Relaxed structures: ZrS3 on SiH

In the stack, the two sheets are strained by up to about 3% to share a cell.

The stack (H22S48Si22Zr16), relaxed in r2SCAN+rVV10:
108
Lattice="10.2572 0 0 0.3625 14.2222 0 0 0 26.2729" pbc="T T F"
H 10.251 -0.001 7.016
H 6.557 1.294 7.013
H 2.852 2.59 7.014
H 9.42 3.877 7.015
H 5.721 5.176 7.012
H 2.019 6.465 7.016
H 8.588 7.758 7.014
H 4.883 9.053 7.011
H 1.189 10.344 7.017
H 7.752 11.637 7.011
H 4.05 12.934 7.013
Si 10.248 0 8.508
Si 6.555 1.294 8.505
Si 2.853 2.591 8.506
Si 9.417 3.878 8.508
Si 5.719 5.175 8.505
Si 2.019 6.466 8.509
Si 8.583 7.759 8.507
Si 4.88 9.054 8.503
Si 1.186 10.346 8.51
Si 7.749 11.638 8.503
Si 4.049 12.934 8.506
Si 2.195 0.431 9.206
Si 8.758 1.716 9.211
Si 5.061 3.013 9.195
Si 1.362 4.307 9.212
Si 7.925 5.595 9.202
Si 4.224 6.893 9.203
Si 0.529 8.185 9.214
Si 7.086 9.476 9.195
Si 3.391 10.775 9.206
Si 9.951 12.062 9.212
Si 6.255 13.355 9.194
H 2.193 0.437 10.699
H 8.754 1.714 10.703
H 5.055 3.017 10.685
H 1.358 4.312 10.705
H 7.923 5.591 10.694
H 4.218 6.899 10.694
H 0.528 8.186 10.707
H 7.085 9.471 10.686
H 3.393 10.78 10.698
H 9.947 12.06 10.705
H 6.253 13.354 10.684
S 2.121 2.806 13.313
S 7.235 2.82 13.304
S 10.315 2.866 13.322
S 2.208 6.367 13.31
S 5.279 6.409 13.34
S 7.342 6.383 13.347
S 10.402 6.415 13.32
S 2.3 9.914 13.33
S 5.377 9.975 13.311
S 10.495 9.977 13.319
S 2.394 13.464 13.334
S 5.453 13.533 13.347
S 7.516 13.478 13.322
S 10.589 13.539 13.322
S 5.173 2.86 13.375
S 7.439 9.93 13.359
Zr 1.048 1.059 14.919
Zr 6.182 1.059 14.927
Zr 1.139 4.613 14.914
Zr 6.272 4.616 14.93
Zr 1.222 8.167 14.917
Zr 6.349 8.174 14.929
Zr 1.313 11.723 14.922
Zr 6.443 11.728 14.926
S 3.612 1.059 15.817
S 8.743 1.06 15.814
S 3.702 4.616 15.816
S 8.834 4.614 15.815
S 3.79 8.171 15.815
S 8.92 8.17 15.817
S 3.881 11.725 15.816
S 9.011 11.727 15.816
S 1.096 2.839 16.809
S 6.227 2.838 16.817
S 1.187 6.392 16.808
S 6.314 6.395 16.817
S 1.276 9.947 16.81
S 6.404 9.951 16.817
S 1.367 13.505 16.811
S 6.497 13.505 16.816
Zr 3.661 2.837 17.705
Zr 8.79 2.837 17.706
Zr 3.751 6.392 17.705
Zr 8.881 6.392 17.705
Zr 3.842 9.947 17.706
Zr 8.971 9.948 17.705
Zr 3.933 13.503 17.706
Zr 9.062 13.503 17.706
S 4.65 1.033 19.296
S 9.779 1.033 19.296
S 2.587 1.085 19.299
S 7.716 1.085 19.3
S 2.677 4.64 19.299
S 4.74 4.589 19.296
S 7.807 4.641 19.299
S 9.87 4.589 19.296
S 4.831 8.144 19.296
S 9.96 8.144 19.295
S 2.768 8.196 19.299
S 7.897 8.196 19.299
S 4.922 11.7 19.296
S 10.051 11.7 19.296
S 2.858 11.752 19.299
S 7.988 11.752 19.3
